Relaxed structures from a DFT study of Si at the coincidence interface of Mo(110) with N-terminated wurtzite AlN(000-1)

They can include metastable forms and reference structures, such as a clean host or a free molecule. Learned potentials proposed many of the starting structures, and made any amorphous part.

A periodic cell (Al40Mo71N40Si), relaxed in r2SCAN with the first 32 atoms held:
152
Lattice="-2.7286 7.7175 0 -10.9142 0 0 -1.0442 -0.6612 23.7837" pbc="T T T"
N -10.884 4.419 20.343
N -5.427 4.419 20.343
N -8.123 -0.19 20.369
N -2.667 -0.19 20.369
N -10.875 1.337 20.422
N -5.418 1.337 20.422
N -8.164 2.907 20.392
N -2.707 2.907 20.392
N -13.583 5.993 20.377
N -8.126 5.993 20.377
Al -9.059 1.349 21.027
Al -3.602 1.349 21.027
Al -11.819 2.879 21.017
Al -6.362 2.879 21.017
Al -9.093 4.477 21.002
Al -3.636 4.477 21.002
Al -11.752 5.965 21.004
Al -6.295 5.965 21.004
Al -11.789 -0.212 21.061
Al -6.333 -0.212 21.061
Mo -10.664 1.088 23.52
Mo -5.207 1.088 23.52
Mo -7.94 1.014 23.633
Mo -2.483 1.014 23.633
Mo -8.805 3.602 23.628
Mo -3.348 3.602 23.628
Mo -9.786 6.134 23.608
Mo -4.329 6.134 23.608
Mo -11.526 3.683 23.651
Mo -6.069 3.683 23.651
Mo -12.526 6.201 23.652
Mo -7.07 6.201 23.652
Mo -10.521 0.439 2.013
Mo -7.804 0.429 1.996
Mo -5.063 0.438 2.015
Mo -2.346 0.429 1.993
Mo -11.411 2.993 2.006
Mo -8.702 2.985 2.014
Mo -5.957 2.989 2.006
Mo -3.244 2.987 2.012
Mo -12.344 5.566 2.025
Mo -9.597 5.582 2.035
Mo -6.887 5.562 2.026
Mo -4.143 5.581 2.034
Mo -9.598 1.71 4.235
Mo -4.144 1.704 4.231
Mo -1.416 1.709 4.244
Mo -7.786 4.286 4.248
Mo -5.053 4.283 4.248
Mo -2.326 4.286 4.239
Mo -11.423 6.864 4.246
Mo -8.699 6.856 4.237
Mo -5.97 6.858 4.245
Mo -3.238 6.861 4.241
Mo -6.874 1.714 4.251
Mo -10.511 4.28 4.252
Mo -11.413 3.003 6.443
Mo -5.969 2.996 6.444
Mo -3.228 2.998 6.45
Mo -10.51 0.428 6.492
Mo -7.779 0.429 6.481
Mo -5.049 0.412 6.471
Mo -2.316 0.415 6.462
Mo -8.69 3.004 6.491
Mo -12.323 5.578 6.463
Mo -9.599 5.577 6.489
Mo -6.857 5.56 6.481
Mo -4.15 5.575 6.47
Mo -4.18 1.67 8.617
Mo -2.296 4.31 8.617
Mo -9.623 1.735 8.697
Mo -6.893 1.706 8.731
Mo -1.441 1.708 8.695
Mo -10.5 4.314 8.7
Mo -7.773 4.28 8.703
Mo -5.024 4.269 8.689
Mo -8.66 6.838 8.711
Mo -11.383 6.893 8.738
Mo -5.911 6.852 8.746
Mo -3.208 6.854 8.728
Si -3.288 2.936 10.524
Mo -10.582 0.412 10.889
Mo -5.018 0.444 10.918
Mo -7.732 0.487 10.865
Mo -2.309 0.505 10.883
Mo -11.579 3.016 10.875
Mo -8.833 3.018 10.889
Mo -6.015 2.997 10.889
Mo -9.501 5.54 10.906
Mo -6.667 5.585 10.917
Mo -12.174 5.655 10.906
Mo -4.019 5.33 10.974
N -6.391 -0.19 12.789
N -0.923 -0.135 12.821
N -9.045 1.357 12.753
N -3.646 1.236 12.857
N -9.098 4.41 12.868
N -11.829 2.923 12.989
N -6.311 2.892 13.027
N -3.665 4.521 13.014
N -6.394 5.933 13.016
N -11.853 5.975 13.008
Al -2.753 2.896 13.416
Al -8.187 -0.203 13.5
Al -2.727 -0.243 13.537
Al -5.435 1.341 13.521
Al -10.903 1.399 13.487
Al -8.109 2.895 13.526
Al -10.908 4.438 13.515
Al -13.645 6.024 13.537
Al -8.188 5.968 13.492
Al -5.439 4.43 13.571
N -8.152 -0.172 15.386
N -2.687 -0.197 15.417
N -5.423 1.33 15.405
N -10.869 1.351 15.376
N -8.166 2.892 15.404
N -2.719 2.885 15.362
N -10.881 4.444 15.415
N -13.619 6.011 15.426
N -8.182 5.987 15.388
N -5.436 4.433 15.462
Al -6.353 -0.193 16.007
Al -0.887 -0.178 16.015
Al -9.082 1.356 16.01
Al -3.616 1.353 15.997
Al -11.823 2.894 15.965
Al -6.348 2.88 16.005
Al -9.086 4.44 16.003
Al -3.616 4.44 15.985
Al -11.807 5.992 15.986
Al -6.36 5.981 15.998
N -11.803 -0.18 17.896
N -6.35 -0.191 17.89
N -9.087 1.354 17.899
N -3.629 1.355 17.895
N -11.818 2.882 17.875
N -6.36 2.875 17.899
N -9.076 4.442 17.89
N -3.615 4.444 17.884
N -11.802 5.991 17.878
N -6.357 5.989 17.886
Al -8.151 -0.19 18.487
Al -2.695 -0.188 18.484
Al -5.429 1.342 18.506
Al -10.89 1.351 18.507
Al -8.165 2.9 18.497
Al -2.708 2.902 18.49
Al -10.894 4.433 18.46
Al -5.432 4.433 18.459
Al -13.607 5.99 18.481
Al -8.153 5.988 18.49

A periodic cell (Al40Mo71N40Si), relaxed in r2SCAN with the first 32 atoms held:
152
Lattice="-2.7286 7.7175 0 -10.9142 0 0 -1.0442 -0.6612 23.7837" pbc="T T T"
N -10.884 4.419 20.343
N -5.427 4.419 20.343
N -8.123 -0.19 20.369
N -2.667 -0.19 20.369
N -10.875 1.337 20.422
N -5.418 1.337 20.422
N -8.164 2.907 20.392
N -2.707 2.907 20.392
N -13.583 5.993 20.377
N -8.126 5.993 20.377
Al -9.059 1.349 21.027
Al -3.602 1.349 21.027
Al -11.819 2.879 21.017
Al -6.362 2.879 21.017
Al -9.093 4.477 21.002
Al -3.636 4.477 21.002
Al -11.752 5.965 21.004
Al -6.295 5.965 21.004
Al -11.789 -0.212 21.061
Al -6.333 -0.212 21.061
Mo -10.664 1.088 23.52
Mo -5.207 1.088 23.52
Mo -7.94 1.014 23.633
Mo -2.483 1.014 23.633
Mo -8.805 3.602 23.628
Mo -3.348 3.602 23.628
Mo -9.786 6.134 23.608
Mo -4.329 6.134 23.608
Mo -11.526 3.683 23.651
Mo -6.069 3.683 23.651
Mo -12.526 6.201 23.652
Mo -7.07 6.201 23.652
Mo -7.807 0.443 1.996
Mo -5.062 0.45 2.016
Mo -2.343 0.445 1.995
Mo -10.52 0.45 2.017
Mo -11.41 3.006 2.007
Mo -8.702 2.998 2.013
Mo -5.956 3.005 2.006
Mo -3.244 2.997 2.013
Mo -12.347 5.576 2.027
Mo -9.6 5.596 2.034
Mo -6.887 5.578 2.026
Mo -4.142 5.595 2.035
Mo -9.606 1.731 4.24
Mo -6.88 1.737 4.245
Mo -4.142 1.733 4.23
Mo -7.793 4.307 4.245
Mo -2.325 4.31 4.245
Mo -8.703 6.882 4.234
Mo -5.967 6.876 4.248
Mo -3.24 6.882 4.242
Mo -1.421 1.73 4.251
Mo -10.516 4.297 4.25
Mo -5.049 4.303 4.25
Mo -11.426 6.883 4.254
Mo -5.97 3.041 6.442
Mo -10.509 0.457 6.5
Mo -7.791 0.459 6.463
Mo -5.052 0.458 6.454
Mo -2.31 0.456 6.465
Mo -11.421 3.035 6.466
Mo -8.691 3.031 6.495
Mo -3.223 3.039 6.477
Mo -12.327 5.599 6.478
Mo -9.611 5.601 6.481
Mo -6.869 5.595 6.455
Mo -4.143 5.603 6.496
Mo -4.15 1.777 8.601
Mo -8.683 6.871 8.634
Mo -6.891 1.741 8.705
Mo -9.625 1.751 8.701
Mo -10.501 4.333 8.704
Mo -7.785 4.318 8.701
Mo -5.047 4.345 8.7
Mo -2.324 4.313 8.713
Mo -5.936 6.911 8.715
Mo -3.207 6.882 8.722
Mo -1.429 1.742 8.751
Mo -11.386 6.905 8.756
Si -5.021 0.475 10.55
Mo -10.501 0.431 10.911
Mo -7.688 0.502 10.869
Mo -2.331 0.515 10.866
Mo -11.492 3.034 10.91
Mo -6.013 2.983 10.857
Mo -3.454 2.975 10.942
Mo -8.815 3.076 10.896
Mo -4.061 5.547 10.934
Mo -12.189 5.636 10.904
Mo -6.784 5.702 10.865
Mo -9.449 5.63 10.975
N -0.916 -0.205 12.778
N -9.056 1.301 12.76
N -6.463 -0.302 12.895
N -3.51 1.377 12.859
N -9.072 4.375 12.877
N -3.64 4.389 12.873
N -6.33 2.846 12.987
N -11.769 2.898 13.02
N -11.862 5.915 13.016
N -6.37 5.939 13.002
Al -5.408 1.266 13.378
Al -8.21 -0.26 13.533
Al -2.719 -0.221 13.502
Al -10.887 1.345 13.492
Al -8.114 2.842 13.531
Al -10.869 4.418 13.539
Al -5.445 4.391 13.513
Al -13.649 5.944 13.498
Al -8.167 5.937 13.516
Al -2.641 2.888 13.571
N -5.404 1.299 15.333
N -8.173 -0.203 15.414
N -2.685 -0.206 15.39
N -10.868 1.318 15.38
N -8.159 2.858 15.404
N -2.691 2.887 15.437
N -10.864 4.423 15.435
N -5.415 4.407 15.416
N -13.638 5.968 15.39
N -8.162 5.951 15.403
Al -6.345 -0.211 15.975
Al -0.89 -0.208 16.003
Al -9.08 1.328 16.022
Al -3.624 1.329 15.989
Al -6.327 2.844 15.967
Al -11.79 2.872 16.003
Al -9.066 4.416 16.015
Al -3.624 4.425 16.016
Al -11.816 5.961 15.991
Al -6.344 5.958 15.979
N -11.801 -0.198 17.886
N -6.345 -0.201 17.873
N -9.086 1.342 17.907
N -3.628 1.34 17.89
N -11.807 2.866 17.895
N -6.351 2.861 17.876
N -9.069 4.428 17.897
N -3.618 4.434 17.898
N -11.81 5.972 17.88
N -6.345 5.974 17.873
Al -8.146 -0.204 18.481
Al -2.692 -0.202 18.482
Al -10.885 1.333 18.514
Al -5.428 1.329 18.502
Al -8.156 2.887 18.495
Al -2.706 2.887 18.491
Al -10.887 4.422 18.466
Al -5.435 4.419 18.461
Al -13.608 5.979 18.49
Al -8.147 5.981 18.482

A periodic cell (Al40Mo71N40Si), relaxed in r2SCAN with the first 32 atoms held:
152
Lattice="-2.7286 7.7175 0 -10.9142 0 0 -1.0442 -0.6612 23.7837" pbc="T T T"
N -10.884 4.419 20.343
N -5.427 4.419 20.343
N -8.123 -0.19 20.369
N -2.667 -0.19 20.369
N -10.875 1.337 20.422
N -5.418 1.337 20.422
N -8.164 2.907 20.392
N -2.707 2.907 20.392
N -13.583 5.993 20.377
N -8.126 5.993 20.377
Al -9.059 1.349 21.027
Al -3.602 1.349 21.027
Al -11.819 2.879 21.017
Al -6.362 2.879 21.017
Al -9.093 4.477 21.002
Al -3.636 4.477 21.002
Al -11.752 5.965 21.004
Al -6.295 5.965 21.004
Al -11.789 -0.212 21.061
Al -6.333 -0.212 21.061
Mo -10.664 1.088 23.52
Mo -5.207 1.088 23.52
Mo -7.94 1.014 23.633
Mo -2.483 1.014 23.633
Mo -8.805 3.602 23.628
Mo -3.348 3.602 23.628
Mo -9.786 6.134 23.608
Mo -4.329 6.134 23.608
Mo -11.526 3.683 23.651
Mo -6.069 3.683 23.651
Mo -12.526 6.201 23.652
Mo -7.07 6.201 23.652
Mo -10.528 0.44 2.016
Mo -7.809 0.432 1.998
Mo -5.07 0.439 2.022
Mo -2.353 0.433 1.996
Mo -11.418 2.992 2.01
Mo -8.708 2.988 2.019
Mo -5.961 2.993 2.009
Mo -3.25 2.989 2.018
Mo -12.35 5.567 2.03
Mo -9.604 5.581 2.035
Mo -6.894 5.568 2.033
Mo -4.148 5.583 2.037
Mo -9.607 1.712 4.244
Mo -4.153 1.711 4.237
Mo -7.798 4.289 4.247
Mo -2.343 4.286 4.249
Mo -11.437 6.861 4.249
Mo -3.251 6.866 4.245
Mo -6.888 1.72 4.254
Mo -1.43 1.715 4.253
Mo -10.524 4.286 4.256
Mo -5.064 4.285 4.257
Mo -8.715 6.868 4.25
Mo -5.977 6.858 4.252
Mo -5.981 3.005 6.448
Mo -10.526 0.431 6.492
Mo -7.795 0.44 6.486
Mo -5.063 0.426 6.471
Mo -2.34 0.428 6.486
Mo -11.436 3.004 6.455
Mo -8.714 3.011 6.486
Mo -3.244 3.009 6.481
Mo -12.341 5.581 6.477
Mo -9.617 5.575 6.496
Mo -6.886 5.57 6.471
Mo -4.168 5.57 6.487
Mo -9.647 1.727 8.696
Mo -6.909 1.717 8.703
Mo -4.193 1.725 8.665
Mo -1.461 1.724 8.731
Mo -10.53 4.31 8.7
Mo -7.774 4.274 8.71
Mo -5.066 4.29 8.721
Mo -2.338 4.284 8.681
Mo -11.406 6.881 8.736
Mo -8.691 6.856 8.697
Mo -5.957 6.874 8.737
Mo -3.231 6.854 8.712
Mo -6.778 5.617 10.842
Mo -10.598 0.385 10.865
Mo -7.691 0.532 10.861
Mo -5.117 0.462 10.85
Mo -2.287 0.476 10.86
Mo -3.459 2.918 10.887
Mo -11.568 3.025 10.901
Mo -8.835 3.027 10.868
Mo -9.544 5.525 10.912
Mo -4.109 5.451 10.879
Mo -12.196 5.626 10.875
Si -6.204 2.953 11.124
N -3.59 1.334 12.746
N -6.368 -0.172 12.828
N -0.912 -0.162 12.823
N -9.024 1.346 12.776
N -9.076 4.419 12.873
N -3.645 4.405 12.865
N -11.771 2.905 13.018
N -6.306 2.891 13.027
N -6.36 5.938 13.002
N -11.836 5.956 13
Al -8.172 -0.213 13.497
Al -2.713 -0.222 13.493
Al -5.404 1.344 13.509
Al -10.861 1.365 13.483
Al -8.121 2.892 13.531
Al -2.654 2.891 13.503
Al -10.875 4.436 13.522
Al -5.421 4.432 13.55
Al -13.64 5.972 13.47
Al -8.158 5.976 13.479
N -8.142 -0.182 15.385
N -2.687 -0.181 15.38
N -10.851 1.336 15.377
N -5.395 1.332 15.391
N -8.149 2.889 15.406
N -2.696 2.886 15.39
N -10.863 4.438 15.421
N -5.409 4.432 15.438
N -13.627 5.981 15.374
N -8.164 5.984 15.381
Al -6.339 -0.197 15.996
Al -0.879 -0.192 15.987
Al -9.066 1.347 16.011
Al -3.604 1.348 16.013
Al -11.788 2.884 15.979
Al -6.33 2.88 15.998
Al -9.067 4.442 16.005
Al -3.607 4.437 16.004
Al -11.806 5.982 15.971
Al -6.346 5.984 15.978
N -11.798 -0.19 17.876
N -6.341 -0.191 17.882
N -9.079 1.351 17.899
N -3.62 1.352 17.899
N -11.807 2.877 17.88
N -6.349 2.875 17.891
N -9.067 4.442 17.89
N -3.608 4.441 17.889
N -11.803 5.987 17.866
N -6.345 5.988 17.87
Al -8.144 -0.194 18.485
Al -2.685 -0.194 18.485
Al -10.882 1.342 18.506
Al -5.424 1.34 18.51
Al -8.158 2.898 18.497
Al -2.698 2.899 18.496
Al -10.887 4.433 18.461
Al -5.428 4.433 18.462
Al -13.601 5.989 18.485
Al -8.144 5.988 18.488

A periodic cell (Al40Mo71N40Si), relaxed in r2SCAN with the first 32 atoms held:
152
Lattice="-2.7286 7.7175 0 -10.9142 0 0 -1.0442 -0.6612 23.7837" pbc="T T T"
N -10.884 4.419 20.343
N -5.427 4.419 20.343
N -8.123 -0.19 20.369
N -2.667 -0.19 20.369
N -10.875 1.337 20.422
N -5.418 1.337 20.422
N -8.164 2.907 20.392
N -2.707 2.907 20.392
N -13.583 5.993 20.377
N -8.126 5.993 20.377
Al -9.059 1.349 21.027
Al -3.602 1.349 21.027
Al -11.819 2.879 21.017
Al -6.362 2.879 21.017
Al -9.093 4.477 21.002
Al -3.636 4.477 21.002
Al -11.752 5.965 21.004
Al -6.295 5.965 21.004
Al -11.789 -0.212 21.061
Al -6.333 -0.212 21.061
Mo -10.664 1.088 23.52
Mo -5.207 1.088 23.52
Mo -7.94 1.014 23.633
Mo -2.483 1.014 23.633
Mo -8.805 3.602 23.628
Mo -3.348 3.602 23.628
Mo -9.786 6.134 23.608
Mo -4.329 6.134 23.608
Mo -11.526 3.683 23.651
Mo -6.069 3.683 23.651
Mo -12.526 6.201 23.652
Mo -7.07 6.201 23.652
Mo -10.525 0.448 2.013
Mo -7.806 0.443 1.994
Mo -5.068 0.446 2.011
Mo -2.353 0.444 1.993
Mo -11.416 3.005 2.003
Mo -8.708 2.995 2.013
Mo -5.96 3.001 2.004
Mo -3.25 2.997 2.013
Mo -12.346 5.578 2.026
Mo -9.603 5.592 2.036
Mo -6.892 5.573 2.026
Mo -4.148 5.592 2.033
Mo -9.607 1.733 4.232
Mo -6.887 1.726 4.245
Mo -4.159 1.73 4.238
Mo -1.427 1.732 4.242
Mo -7.79 4.303 4.246
Mo -5.065 4.299 4.247
Mo -2.337 4.298 4.239
Mo -11.436 6.875 4.248
Mo -8.71 6.879 4.237
Mo -5.984 6.882 4.244
Mo -3.249 6.885 4.231
Mo -10.516 4.297 4.252
Mo -4.162 5.595 6.441
Mo -10.518 0.471 6.462
Mo -7.788 0.453 6.48
Mo -5.064 0.456 6.496
Mo -2.343 0.463 6.455
Mo -11.44 3.032 6.465
Mo -8.699 3.024 6.491
Mo -5.979 3.023 6.457
Mo -3.24 3.021 6.469
Mo -12.33 5.596 6.451
Mo -9.61 5.593 6.487
Mo -6.889 5.592 6.457
Mo -5.079 4.302 8.625
Mo -3.201 6.936 8.6
Mo -9.648 1.749 8.699
Mo -6.919 1.721 8.737
Mo -4.185 1.748 8.702
Mo -1.479 1.759 8.727
Mo -10.511 4.324 8.698
Mo -7.79 4.3 8.711
Mo -2.361 4.327 8.687
Mo -11.393 6.899 8.724
Mo -8.674 6.856 8.716
Mo -5.94 6.899 8.701
Si -4.055 5.684 10.55
Mo -12.229 5.611 10.834
Mo -10.654 0.336 10.889
Mo -5.084 0.42 10.871
Mo -7.737 0.482 10.863
Mo -2.302 0.491 10.866
Mo -11.575 3.034 10.919
Mo -8.893 2.97 10.911
Mo -6.079 3.005 10.919
Mo -9.533 5.501 10.914
Mo -6.644 5.639 10.893
Mo -3.433 3.218 10.99
N -6.375 -0.201 12.796
N -9.029 1.342 12.753
N -3.588 1.304 12.762
N -0.891 -0.141 12.873
N -9.093 4.399 12.869
N -11.78 2.88 13.025
N -6.322 2.882 13.017
N -3.598 4.293 13.029
N -11.854 5.946 12.995
N -6.36 5.913 13.006
Al -2.699 -0.25 13.497
Al -8.184 -0.233 13.492
Al -5.413 1.338 13.489
Al -10.855 1.356 13.515
Al -8.111 2.882 13.531
Al -10.898 4.428 13.524
Al -5.389 4.398 13.545
Al -13.665 5.928 13.459
Al -8.16 5.95 13.477
Al -2.646 2.816 13.598
N -8.143 -0.193 15.378
N -2.686 -0.205 15.388
N -10.84 1.328 15.402
N -5.396 1.317 15.381
N -8.151 2.877 15.407
N -10.867 4.424 15.425
N -5.414 4.415 15.445
N -13.626 5.966 15.382
N -8.167 5.97 15.377
N -2.673 2.838 15.464
Al -6.339 -0.209 15.99
Al -0.876 -0.21 15.989
Al -9.058 1.335 16.019
Al -3.609 1.314 16.032
Al -11.773 2.867 16.014
Al -6.33 2.867 15.995
Al -9.07 4.43 16.004
Al -3.604 4.416 15.997
Al -11.812 5.971 15.969
Al -6.346 5.963 15.978
N -11.798 -0.197 17.881
N -6.342 -0.2 17.879
N -9.073 1.342 17.905
N -3.626 1.335 17.914
N -11.798 2.87 17.905
N -6.349 2.864 17.891
N -9.065 4.435 17.89
N -3.608 4.432 17.891
N -11.802 5.98 17.868
N -6.346 5.978 17.873
Al -8.143 -0.203 18.484
Al -2.684 -0.205 18.486
Al -10.879 1.332 18.509
Al -5.427 1.33 18.511
Al -8.156 2.892 18.496
Al -2.699 2.889 18.493
Al -10.884 4.429 18.464
Al -5.426 4.423 18.458
Al -13.602 5.98 18.482
Al -8.143 5.981 18.486

A periodic cell (Al40Mo71N40Si), relaxed in r2SCAN with the first 32 atoms held:
152
Lattice="-2.7286 7.7175 0 -10.9142 0 0 -1.0442 -0.6612 23.7837" pbc="T T T"
N -10.884 4.419 20.343
N -5.427 4.419 20.343
N -8.123 -0.19 20.369
N -2.667 -0.19 20.369
N -10.875 1.337 20.422
N -5.418 1.337 20.422
N -8.164 2.907 20.392
N -2.707 2.907 20.392
N -13.583 5.993 20.377
N -8.126 5.993 20.377
Al -9.059 1.349 21.027
Al -3.602 1.349 21.027
Al -11.819 2.879 21.017
Al -6.362 2.879 21.017
Al -9.093 4.477 21.002
Al -3.636 4.477 21.002
Al -11.752 5.965 21.004
Al -6.295 5.965 21.004
Al -11.789 -0.212 21.061
Al -6.333 -0.212 21.061
Mo -10.664 1.088 23.52
Mo -5.207 1.088 23.52
Mo -7.94 1.014 23.633
Mo -2.483 1.014 23.633
Mo -8.805 3.602 23.628
Mo -3.348 3.602 23.628
Mo -9.786 6.134 23.608
Mo -4.329 6.134 23.608
Mo -11.526 3.683 23.651
Mo -6.069 3.683 23.651
Mo -12.526 6.201 23.652
Mo -7.07 6.201 23.652
Mo -10.528 0.434 2.026
Mo -7.81 0.433 1.997
Mo -5.074 0.43 2.017
Mo -2.357 0.431 2.006
Mo -11.421 2.987 2.009
Mo -8.71 2.985 2.019
Mo -5.958 2.988 2.013
Mo -3.252 2.984 2.021
Mo -12.35 5.565 2.036
Mo -9.612 5.577 2.043
Mo -6.894 5.563 2.032
Mo -4.149 5.58 2.035
Mo -4.153 1.706 4.249
Mo -7.799 4.278 4.249
Mo -2.341 4.28 4.245
Mo -8.712 6.86 4.247
Mo -3.259 6.859 4.244
Mo -9.625 1.709 4.255
Mo -6.891 1.707 4.257
Mo -1.431 1.71 4.254
Mo -10.523 4.277 4.259
Mo -5.067 4.276 4.257
Mo -11.442 6.856 4.257
Mo -5.974 6.851 4.262
Mo -10.525 0.426 6.481
Mo -7.801 0.421 6.481
Mo -5.074 0.419 6.485
Mo -2.345 0.416 6.477
Mo -11.462 3.007 6.488
Mo -8.705 2.993 6.492
Mo -5.984 2.989 6.458
Mo -3.249 2.983 6.468
Mo -12.349 5.57 6.456
Mo -9.621 5.566 6.484
Mo -6.89 5.558 6.474
Mo -4.145 5.551 6.502
Mo -9.652 1.714 8.703
Mo -6.935 1.684 8.728
Mo -4.166 1.715 8.695
Mo -1.464 1.67 8.713
Mo -10.517 4.289 8.7
Mo -7.798 4.27 8.68
Mo -5.059 4.269 8.69
Si -2.318 4.251 8.682
Mo -11.441 6.844 8.735
Mo -8.678 6.836 8.714
Mo -3.234 6.841 8.688
Mo -5.962 6.851 8.723
Mo -4.056 5.438 10.784
Mo -10.608 0.384 10.893
Mo -5.147 0.384 10.883
Mo -2.282 0.427 10.876
Mo -7.749 0.452 10.853
Mo -3.344 2.894 10.909
Mo -11.614 3.018 10.886
Mo -8.854 2.964 10.894
Mo -6.104 2.993 10.895
Mo -9.56 5.476 10.89
Mo -12.23 5.572 10.859
Mo -6.722 5.592 10.896
N -9.028 1.351 12.745
N -3.57 1.359 12.724
N -6.365 -0.165 12.817
N -0.903 -0.142 12.833
N -9.081 4.418 12.866
N -3.619 4.423 12.86
N -11.764 2.912 13.024
N -6.31 2.908 13.022
N -11.822 5.973 12.977
N -6.381 5.964 13.009
Al -8.167 -0.202 13.497
Al -2.705 -0.207 13.498
Al -10.861 1.381 13.491
Al -5.409 1.37 13.482
Al -8.104 2.901 13.52
Al -2.644 2.914 13.521
Al -10.876 4.446 13.515
Al -5.409 4.444 13.51
Al -13.63 5.987 13.456
Al -8.176 5.977 13.483
N -8.14 -0.171 15.38
N -2.684 -0.169 15.379
N -10.845 1.346 15.382
N -5.389 1.341 15.373
N -8.149 2.896 15.398
N -2.692 2.896 15.399
N -10.863 4.449 15.417
N -5.402 4.446 15.416
N -13.619 5.993 15.366
N -8.168 5.99 15.381
Al -6.334 -0.185 15.991
Al -0.874 -0.184 15.985
Al -9.061 1.357 16.012
Al -3.605 1.358 16.011
Al -11.783 2.894 15.983
Al -6.325 2.893 15.979
Al -9.067 4.447 16.003
Al -3.607 4.451 15.998
Al -11.803 5.992 15.971
Al -6.344 5.989 15.968
N -11.796 -0.185 17.875
N -6.339 -0.184 17.878
N -9.076 1.356 17.899
N -3.619 1.357 17.898
N -11.804 2.882 17.882
N -6.347 2.882 17.879
N -9.066 4.447 17.888
N -3.607 4.448 17.885
N -11.801 5.993 17.866
N -6.343 5.993 17.864
Al -8.142 -0.189 18.485
Al -2.685 -0.19 18.483
Al -10.881 1.347 18.506
Al -5.423 1.347 18.507
Al -8.154 2.903 18.495
Al -2.698 2.904 18.494
Al -10.885 4.438 18.461
Al -5.427 4.438 18.459
Al -13.6 5.994 18.485
Al -8.142 5.993 18.485

A periodic cell (Al40Mo71N40Si), relaxed in r2SCAN with the first 32 atoms held:
152
Lattice="-2.7286 7.7175 0 -10.9142 0 0 -1.0442 -0.6612 23.7837" pbc="T T T"
N -10.884 4.419 20.343
N -5.427 4.419 20.343
N -8.123 -0.19 20.369
N -2.667 -0.19 20.369
N -10.875 1.337 20.422
N -5.418 1.337 20.422
N -8.164 2.907 20.392
N -2.707 2.907 20.392
N -13.583 5.993 20.377
N -8.126 5.993 20.377
Al -9.059 1.349 21.027
Al -3.602 1.349 21.027
Al -11.819 2.879 21.017
Al -6.362 2.879 21.017
Al -9.093 4.477 21.002
Al -3.636 4.477 21.002
Al -11.752 5.965 21.004
Al -6.295 5.965 21.004
Al -11.789 -0.212 21.061
Al -6.333 -0.212 21.061
Mo -10.664 1.088 23.52
Mo -5.207 1.088 23.52
Mo -7.94 1.014 23.633
Mo -2.483 1.014 23.633
Mo -8.805 3.602 23.628
Mo -3.348 3.602 23.628
Mo -9.786 6.134 23.608
Mo -4.329 6.134 23.608
Mo -11.526 3.683 23.651
Mo -6.069 3.683 23.651
Mo -12.526 6.201 23.652
Mo -7.07 6.201 23.652
Mo -10.524 0.444 2.025
Mo -7.812 0.435 2.002
Mo -5.066 0.443 2.022
Mo -2.35 0.437 1.998
Mo -11.415 2.994 2.015
Mo -8.705 2.997 2.016
Mo -5.96 2.991 2.009
Mo -3.25 2.994 2.023
Mo -12.349 5.57 2.03
Mo -9.604 5.588 2.042
Mo -6.887 5.572 2.034
Mo -4.147 5.585 2.043
Mo -9.609 1.718 4.248
Mo -8.705 6.872 4.246
Mo -3.249 6.874 4.244
Mo -6.882 1.724 4.256
Mo -4.14 1.717 4.25
Mo -1.429 1.726 4.252
Mo -10.526 4.297 4.27
Mo -7.791 4.292 4.254
Mo -5.059 4.293 4.262
Mo -2.332 4.296 4.253
Mo -11.433 6.871 4.259
Mo -5.975 6.869 4.256
Mo -10.523 0.449 6.473
Mo -7.784 0.44 6.481
Mo -5.061 0.441 6.492
Mo -2.317 0.437 6.5
Mo -11.426 3.017 6.456
Mo -8.698 3.014 6.491
Mo -5.969 3.015 6.462
Mo -3.241 3.011 6.49
Mo -12.356 5.593 6.507
Mo -9.608 5.583 6.484
Mo -6.878 5.582 6.476
Mo -4.146 5.582 6.476
Mo -9.65 1.702 8.694
Mo -6.891 1.73 8.727
Mo -4.169 1.732 8.699
Mo -1.44 1.736 8.724
Mo -10.506 4.318 8.709
Mo -7.792 4.287 8.69
Mo -5.021 4.345 8.701
Mo -2.317 4.281 8.685
Mo -11.392 6.886 8.724
Mo -8.67 6.861 8.702
Mo -5.939 6.886 8.728
Si -3.203 6.868 8.693
Mo -2.235 0.443 10.834
Mo -10.481 0.427 10.902
Mo -5.087 0.407 10.878
Mo -7.722 0.469 10.857
Mo -11.531 3.018 10.901
Mo -8.833 2.995 10.884
Mo -6.064 3.02 10.894
Mo -3.369 3.006 10.9
Mo -9.538 5.514 10.898
Mo -3.992 5.522 10.896
Mo -12.222 5.623 10.88
Mo -6.736 5.62 10.876
N -9.057 1.312 12.713
N -3.56 1.321 12.709
N -6.372 -0.187 12.813
N -0.909 -0.209 12.8
N -9.087 4.396 12.869
N -3.638 4.393 12.876
N -11.777 2.882 13.023
N -6.319 2.885 13.019
N -11.829 5.928 13.007
N -6.385 5.94 13.004
Al -8.176 -0.238 13.486
Al -2.711 -0.238 13.479
Al -10.886 1.337 13.481
Al -5.413 1.346 13.475
Al -8.116 2.877 13.51
Al -2.655 2.877 13.521
Al -10.878 4.412 13.524
Al -5.428 4.422 13.518
Al -13.627 5.946 13.481
Al -8.177 5.956 13.479
N -8.146 -0.191 15.372
N -2.687 -0.191 15.369
N -10.856 1.318 15.371
N -5.393 1.321 15.367
N -8.158 2.87 15.389
N -2.7 2.873 15.397
N -10.866 4.423 15.423
N -5.412 4.426 15.42
N -13.626 5.969 15.379
N -8.173 5.97 15.378
Al -6.34 -0.204 15.986
Al -0.884 -0.207 15.989
Al -9.07 1.334 16.008
Al -3.61 1.334 16.009
Al -11.79 2.87 15.982
Al -6.332 2.871 15.977
Al -9.07 4.426 16.002
Al -3.616 4.428 16.002
Al -11.805 5.97 15.97
Al -6.35 5.973 15.967
N -11.801 -0.196 17.876
N -6.343 -0.195 17.874
N -9.081 1.345 17.895
N -3.623 1.344 17.895
N -11.808 2.869 17.881
N -6.351 2.869 17.877
N -9.067 4.434 17.887
N -3.611 4.435 17.887
N -11.803 5.981 17.865
N -6.346 5.982 17.863
Al -8.145 -0.2 18.484
Al -2.688 -0.2 18.485
Al -10.884 1.335 18.508
Al -5.427 1.336 18.507
Al -8.157 2.892 18.495
Al -2.701 2.892 18.495
Al -10.887 4.426 18.46
Al -5.431 4.427 18.46
Al -13.602 5.982 18.485
Al -8.145 5.983 18.484
